Relaxed structures: In0.125Ga0.875As/In0.5625Al0.25Ga0.1875As0.8125P0.1875 on GaAs(001)

Each layer is strained to the substrate's lattice, and an alloy is one quasirandom cell.

Bulk In0.5625Al0.25Ga0.1875As0.8125P0.1875, strained in its (001) plane (4 Al, 13 As, 3 Ga, 9 In and 3 P atoms), relaxed in r2SCAN+rVV10:
32
Lattice="7.9917 0 0 0 7.9917 0 0 0 12.1231" pbc="T T T"
In 0.065 0.039 0.74
In 3.916 0.049 0.739
Ga 0.095 3.957 0.729
In 3.918 3.961 0.733
As 6.095 3.993 2.127
As 5.985 0 2.275
P 1.904 3.883 2.252
P 1.991 0.109 2.383
Al 1.975 2.04 3.733
In 1.978 5.951 3.736
In 6.004 2.047 3.838
In 6.007 5.942 3.829
As 0.133 2.083 5.317
As 3.853 2.105 5.291
As 0.028 5.907 5.433
As 3.964 5.907 5.408
Al 3.955 3.969 6.848
In 0.072 0.034 6.896
In 3.915 0.042 6.897
Ga 0.049 3.959 6.862
As 5.995 3.881 8.216
As 2.004 3.987 8.343
As 6.003 0.099 8.431
P 1.979 7.988 8.535
Al 1.982 1.992 9.797
Al 6.02 2.053 9.838
In 6.021 5.926 9.845
Ga 1.978 5.987 9.799
As 3.985 2.013 11.166
As 0.025 2.099 11.265
As 3.875 5.994 11.287
As 0.129 5.897 11.381

A superlattice of the two layers (5 Al, 43 As, 24 Ga, 19 In and 5 P atoms), relaxed in r2SCAN:
96
Lattice="7.9917 0 0 0 7.9917 0 0 0 35.4541" pbc="T T T"
In 0.038 0.014 0.748
Ga 3.935 0.002 0.727
Ga 0.05 4.001 0.765
Ga 3.942 4 0.76
As 5.991 4.072 2.092
As 5.885 7.916 2.161
As 2.086 0.009 2.311
As 1.998 3.996 2.251
In 5.975 2.016 3.649
Ga 5.971 5.979 3.615
Ga 2.014 2.014 3.69
Ga 2.009 5.986 3.678
As 4.005 5.981 5.08
As 7.973 5.997 5.057
As 0.078 1.998 5.153
As 3.913 2.005 5.18
Ga 0.008 4.016 6.515
Ga 3.984 4.015 6.514
Ga 0.006 7.973 6.517
Ga 3.983 7.969 6.52
As 2.011 4.013 7.92
As 5.976 3.998 7.902
As 1.996 7.977 7.939
As 5.989 7.991 7.923
Ga 2.015 2.011 9.327
Ga 5.972 2.011 9.324
Ga 2.013 5.984 9.328
Ga 5.969 5.983 9.322
As 7.986 2.086 10.688
As 0.002 5.91 10.663
As 3.998 1.986 10.787
As 3.983 6.003 10.764
Ga 0.011 4.015 12.161
Ga 3.988 4.01 12.176
In 0.008 7.979 12.182
Ga 3.983 7.973 12.221
As 1.995 3.999 13.6
As 6.002 4.083 13.553
As 2.066 0.003 13.726
As 5.919 7.889 13.682
Ga 2 2.037 15.069
In 6.007 2.03 15.117
Ga 6.001 5.946 15.128
Ga 1.999 5.959 15.069
As 3.885 2.009 16.55
As 0.039 5.905 16.539
As 3.97 5.972 16.481
As 0.123 2.078 16.603
Ga 0.097 3.997 18.083
In 3.926 4.005 18.14
In 0.078 7.978 18.122
In 3.908 7.976 18.126
As 6.113 3.992 19.499
P 1.895 3.93 19.622
As 5.989 7.98 19.64
P 1.991 0.075 19.767
Al 1.974 2.047 21.063
In 1.977 5.95 21.145
In 6.009 2.039 21.191
In 6.015 5.937 21.196
As 3.85 2.108 22.625
As 0.141 2.085 22.656
As 0.018 5.908 22.808
As 3.979 5.907 22.775
In 0.074 0.045 24.239
In 3.92 0.052 24.238
Ga 0.051 3.952 24.207
Al 3.959 3.961 24.19
As 5.998 3.874 25.548
As 2.008 3.982 25.673
As 6.007 0.1 25.766
P 1.982 7.989 25.865
Al 1.982 1.991 27.118
Ga 1.98 5.985 27.116
Al 6.025 2.052 27.16
In 6.027 5.921 27.169
As 3.988 2.012 28.464
As 0.027 2.104 28.577
As 3.877 5.997 28.595
As 0.136 5.893 28.701
In 3.918 3.955 30.143
In 0.065 0.045 30.162
In 3.922 0.058 30.154
Ga 0.102 3.951 30.169
As 6.083 3.989 31.538
As 5.985 0.004 31.686
P 1.926 3.866 31.675
P 1.997 0.136 31.785
In 1.997 5.966 33.09
Al 1.995 2.035 33.176
In 5.98 2.049 33.244
In 5.979 5.941 33.226
As 0.112 2.109 34.704
As 0.044 5.9 34.748
As 3.872 2.022 34.766
As 3.934 5.979 34.805
